Relaxed surfaces of CdSiMgS4 (I-4)

Miller indices refer to the conventional cell with roughly a = 5.6 Å, c = 10.5 Å. A slab's termination, or an adsorbate's site, needn't be the most stable one. Unless it was free, the lattice is the bulk crystal's, which may come from another functional.

A (001) slab (6 Cd, 6 Mg, 24 S and 6 Si atoms), relaxed in r2SCAN+rVV10 with the first 16 atoms held:
42
Lattice="7.6332 0 0 0 7.6332 0 0 0 30.4143" pbc="T T F"
Mg 5.725 1.908 12.535
Mg 1.908 5.725 12.535
S 3.691 1.656 13.865
S 0.126 2.161 13.865
S 7.507 5.472 13.865
S 3.943 5.977 13.865
Cd 0 0 15.207
Si 3.817 0 15.207
Si 0 3.817 15.207
Cd 3.817 3.817 15.207
S 5.472 0.126 16.549
S 5.977 3.691 16.549
S 1.656 3.943 16.549
S 2.161 7.507 16.549
Mg 1.908 1.908 17.88
Mg 5.725 5.725 17.88
S 0.091 1.527 8.346
S 3.725 2.289 8.346
S 3.617 5.539 8.595
S 0.199 5.91 8.595
Mg 5.725 5.725 9.569
Cd 3.535 0.27 9.696
Cd 0.282 3.547 9.696
Si 0.131 0.066 9.796
Si 3.686 3.751 9.796
S 5.507 3.838 11.055
S 5.943 7.612 11.055
S 1.619 0.187 11.324
S 2.198 3.629 11.324
S 3.629 5.435 19.09
S 0.187 6.015 19.09
S 7.613 1.69 19.36
S 3.837 2.126 19.36
Si 3.75 3.947 20.619
Si 0.067 7.503 20.619
Cd 0.269 4.098 20.719
Cd 3.547 7.351 20.719
Mg 5.725 1.908 20.844
S 5.539 4.016 21.82
S 5.911 7.434 21.82
S 2.289 3.908 22.068
S 1.528 7.542 22.068

A (116) slab (7 Cd, 7 Mg, 28 S and 7 Si atoms), relaxed in r2SCAN+rVV10 with the first 23 atoms held:
49
Lattice="7.6332 0 0 0 12.6359 0 0 0 26.1963" pbc="T T F"
S 3.943 4.786 10.721
S 5.472 10.985 10.764
S 7.507 4.329 10.934
S 2.161 10.756 10.87
Mg 1.908 5.12 12.033
Cd 0 11.438 12.033
Si 3.817 11.438 12.033
S 0.126 1.328 12.335
S 1.656 7.526 12.378
S 3.691 0.871 12.549
S 5.977 7.298 12.485
Mg 5.725 1.662 13.647
Si 0 7.98 13.647
Cd 3.817 7.98 13.647
S 3.943 10.506 13.95
S 5.472 4.068 13.992
S 2.161 3.84 14.099
S 7.507 10.048 14.163
Cd 0 4.522 15.262
Si 3.817 4.522 15.262
Mg 1.908 10.839 15.262
S 1.656 0.61 15.607
S 0.126 7.047 15.564
S 2.066 5.689 7.783
S 5.627 6.335 8.055
Cd 1.273 7.935 8.281
S 7.391 9.775 8.39
Si 3.712 6.208 8.98
Mg 0.979 11.769 9.048
S 1.499 1.569 9.112
S 5.886 1.879 9.148
Mg 5.946 4.33 9.182
S 3.433 8.119 9.79
Mg 5.815 8.585 10.036
Cd 3.638 2.168 10.398
Si 7.566 2.254 10.449
S 3.563 6.634 15.734
S 5.988 0.441 15.77
Mg 5.623 7.37 16.55
Cd 3.792 1.354 16.8
Si 0.028 1.282 16.918
S 3.884 3.791 17.203
S 0.052 3.293 17.393
S 2.135 9.513 17.364
Cd 7.49 10.83 18.025
S 5.507 9.252 18.11
Si 3.805 10.512 18.114
S 0.097 0.403 18.837
S 3.94 12.296 18.938
